Relaxed crystal structures

Sc2OsIr (Fm-3m), relaxed in PBEsol:
{"group": "Fm-3m", "cell": {"a": 6.359}, "sites": [["Sc", "8c", 0.25, 0.25, 0.25], ["Os", "4a", 0, 0, 0], ["Ir", "4b", 0.5, 0.5, 0.5]]}

Sc11Os4 (Fm-3m), relaxed in r2SCAN:
{"group": "Fm-3m", "cell": {"a": 13.333}, "sites": [["Sc", "24e", 0.1984, 0, 0], ["Sc", "32f", 0.1553, 0.1553, 0.1553], ["Sc", "32f", 0.3829, 0.3829, 0.3829], ["Os", "4a", 0, 0, 0], ["Os", "4b", 0.5, 0.5, 0.5], ["Os", "24d", 0, 0.25, 0.25]]}
